Relaxed surfaces of Gd8Si4O19 (P1)

Miller indices refer to the conventional cell with roughly a = 9.5 Å, b = 9.8 Å, c = 9.8 Å, alpha = 93.2°, beta = 73.7°, gamma = 73.4°. A slab's termination, or an adsorbate's site, needn't be the most stable one. Unless it was free, the lattice is the bulk crystal's, which may come from another functional.

A (100) slab (32 Gd, 76 O and 16 Si atoms), relaxed in r2SCAN with the first 54 atoms held:
124
Lattice="9.7894 0 0 -0.6098 9.7728 0 0 0 31.0776" pbc="T T F"
O 6.264 0.089 12.219
O -0.05 1.441 12.243
O 3.395 2.382 12.234
O 4.545 6.341 12.235
O 7.013 3.593 12.264
O 7.952 7.335 12.252
O 1.803 8.485 12.261
O 1.071 5.031 12.364
O 4.234 0.065 13.785
Si 5.88 0.187 13.804
Si 0.101 1.087 13.833
O 4.631 4.288 13.759
O 8.769 5.064 13.826
Si 4.648 5.933 13.82
O -0.491 9.212 13.83
Si 0.672 5.055 14.019
O 1.568 1.459 14.429
O 6.054 1.685 14.415
O 6.123 6.189 14.448
Gd 3.738 2.336 14.589
Gd 6.981 3.856 14.6
O 0.758 6.659 14.603
Gd 8.171 7.3 14.57
Gd 1.777 8.727 14.583
O 3.55 6.639 14.739
O 6.052 8.929 14.739
O 8.784 1.777 14.752
O 5.434 3.207 16.325
O 3.082 0.914 16.392
O 7.615 5.775 16.414
Gd 7.346 1.03 16.541
Gd 0.827 2.565 16.533
O 2.884 3.693 16.557
Gd 2.118 5.991 16.583
Gd 5.498 7.419 16.57
O 8.223 3.231 16.716
O 2.931 8.135 16.691
O 7.549 8.512 16.73
Si 9.147 8.738 17.2
O 9.624 0.672 17.315
Si 4.355 3.908 17.268
Si 8.41 4.728 17.318
O 0.264 4.855 17.35
Si 3.208 9.611 17.313
O 4.854 9.669 17.327
O 4.402 5.55 17.365
O 4.481 3.467 18.84
O 7.251 1.335 18.869
O 1.136 2.551 18.854
O 8.026 4.827 18.906
O 2.082 6.248 18.919
O 5.692 7.417 18.907
O 9.191 8.406 18.865
O 2.831 9.72 18.904
O 5.844 0.381 7.906
O 0.22 1.032 7.935
O 4.79 3.006 7.94
O 0.521 5.226 7.934
O 2.907 0.19 7.953
O 4.724 5.99 7.959
O -0.429 7.862 7.956
Gd 3.122 4.512 8.129
Gd 3.907 8.329 8.126
Gd 7.673 9.344 8.105
Gd 9.263 3.302 8.18
Si 6.362 5.919 8.452
Si 1.731 1.034 8.609
Si 5.746 1.883 8.562
Si 0.502 6.733 8.598
O 7.391 2.172 8.663
O 1.815 2.707 8.712
O 2.148 6.954 8.68
O 6.345 7.648 8.689
O 1.735 0.68 10.246
O 5.396 1.854 10.212
O 6.379 5.56 10.187
O 0.162 6.729 10.249
O 9.22 3.426 10.32
O 3.057 4.581 10.31
O 3.965 8.302 10.292
O 7.676 9.491 10.267
Gd 7.665 1.782 11.036
Gd 6.102 7.81 10.983
Gd 1.541 2.986 11.121
Gd 2.453 6.658 11.057
Gd 3.876 0.338 11.429
Gd 4.95 3.985 11.416
Gd 8.487 5.249 11.505
Gd -0.291 8.861 11.456
Gd 9.371 0.945 19.624
Gd 0.621 4.602 19.696
Gd 4.153 5.885 19.726
Gd 5.182 9.467 19.713
Gd 6.607 3.141 20.05
Gd 2.959 1.998 20.118
Gd 7.582 6.899 20.072
Gd 1.426 8.076 20.133
O 1.409 0.408 20.841
O 5.086 1.534 20.845
O 6.034 5.218 20.828
O 8.904 3.075 20.897
O 2.755 4.285 20.916
O -0.126 6.396 20.863
O 7.354 9.154 20.906
O 3.706 7.949 20.958
O 6.889 2.888 22.441
O 7.153 7.135 22.447
O 1.614 7.847 22.437
O 2.662 2.296 22.49
Si 8.555 3.074 22.537
Si 2.783 3.954 22.568
Si 7.337 8.793 22.554
Si 3.336 7.934 22.688
Gd 1.384 0.457 23.011
Gd 5.161 1.471 23.022
Gd 6.159 5.194 22.966
Gd 0.017 6.41 23.029
O 9.465 1.97 23.223
O 4.295 4.034 23.213
O 8.463 4.593 23.191
O 1.603 4.821 23.209
O 8.834 8.786 23.228
O 3.167 9.559 23.192
O 6.152 9.669 23.178

A (011) slab (32 Gd, 76 O and 16 Si atoms), relaxed in r2SCAN with the first 58 atoms held:
124
Lattice="9.478 0 0 -0.0048 14.2707 0 0 0 26.8292" pbc="T T F"
O 8.228 10.838 11.037
O 1.216 2.547 11.106
O 8.274 3.783 11.072
O 1.215 9.682 11.114
O 6.174 12.313 11.234
O 6.206 5.186 11.267
O 1.302 6.218 11.426
O 1.332 13.343 11.369
Gd 6.184 2.448 11.585
Gd 6.16 9.592 11.578
Gd 2.749 0.842 11.69
Gd 2.758 7.958 11.653
Si 5.435 13.597 11.829
Si 9.326 2.894 11.935
Si 5.473 6.464 11.877
Si 9.316 10.03 11.933
Gd 2.543 4.4 12.134
Gd 2.544 11.536 12.105
Gd 8.582 5.983 12.199
Gd 8.627 13.2 12.213
O 3.986 2.651 12.393
O 3.979 9.775 12.391
O 8.592 1.597 12.506
O 8.594 8.757 12.568
O 6.505 0.226 12.661
O 4.089 6.112 12.673
O 4.084 13.242 12.689
O 6.542 7.279 12.794
O 0.378 4.005 13.031
O 0.333 11.19 12.993
O 6.346 2.925 13.821
O 6.288 10.177 13.798
O 2.508 8.028 14.127
O 2.583 0.945 14.226
O 0.046 6.71 14.221
O 0.201 13.946 14.153
O 7.569 12.568 14.316
O 2.739 4.377 14.444
O 2.674 11.508 14.427
Gd 7.527 0.958 14.626
Gd 4.199 2.626 14.712
Gd 7.563 8.261 14.664
Gd 4.106 9.761 14.709
Si 6.997 4.164 14.791
Si 6.805 11.293 14.897
Si 1.173 7.635 14.989
Si 1.153 0.685 15.106
Gd 3.975 6.175 15.178
Gd 0.488 11.785 15.243
Gd 3.847 13.348 15.191
Gd 0.544 4.578 15.258
O 5.365 0.773 15.468
O 5.335 7.979 15.452
O 0.407 8.901 15.585
O 8.035 3.128 15.669
O 5.594 4.471 15.707
O 7.862 10.394 15.748
O 5.441 11.639 15.726
O 3.421 2.973 7.717
O 3.501 9.833 7.762
O 6.771 13.944 8.074
O 9.376 0.878 8.206
O 6.863 7.018 8.159
O 4.681 5.489 8.256
O 9.43 8.052 8.298
O 9.349 4.361 8.435
O 9.469 11.494 8.441
Gd 4.84 1.11 8.63
Gd 4.72 7.901 8.556
Si 4.195 11.137 8.613
Gd 1.297 2.646 8.702
Si 3.985 4.128 8.747
Gd 1.408 9.747 8.713
Si 7.925 0.515 8.875
Gd 7.184 4.831 9.114
Si 7.929 7.93 9.061
Gd 7.278 11.772 9.112
Gd 1.163 13.269 9.143
Gd 1.019 6.166 9.185
O 2.654 0.774 9.322
O 2.615 7.792 9.395
O 7.124 1.779 9.468
O 5.322 10.191 9.506
O 5.128 3.255 9.559
O 2.841 11.521 9.63
O 2.661 4.452 9.677
O 8.424 13.654 9.99
O 8.398 6.56 10.06
O 4.894 0.46 10.757
O 4.986 7.604 10.793
O 1.765 6.546 16.089
O 1.729 13.67 16.121
O 7.715 0.503 16.84
O 7.68 7.621 16.826
O 4.02 2.675 17.087
O 3.978 9.819 17.093
O 1.394 3.404 17.242
O 8.924 5.172 17.348
O 4.103 6.28 17.431
O 8.938 12.335 17.351
O 4.057 13.431 17.494
O 1.403 10.599 17.556
Gd 5.521 0.895 17.692
Gd 8.791 2.425 17.702
Gd 5.51 8.059 17.705
Gd 8.823 9.566 17.694
Si 8.208 6.491 17.936
Si 8.208 13.634 17.956
Si 2.696 2.875 18.077
Gd 5.348 4.439 18.087
Gd 5.335 11.574 18.138
Si 2.758 9.986 18.219
Gd 2.018 6.369 18.329
Gd 1.959 13.51 18.333
O 6.702 2.703 18.414
O 6.702 9.834 18.419
O 9.33 0.254 18.75
O 2.489 1.403 18.737
O 6.771 6.178 18.666
O 9.36 7.385 18.691
O 6.762 13.32 18.66
O 2.635 8.465 18.811
O 3.165 4.168 18.994
O 3.341 11.202 19.163
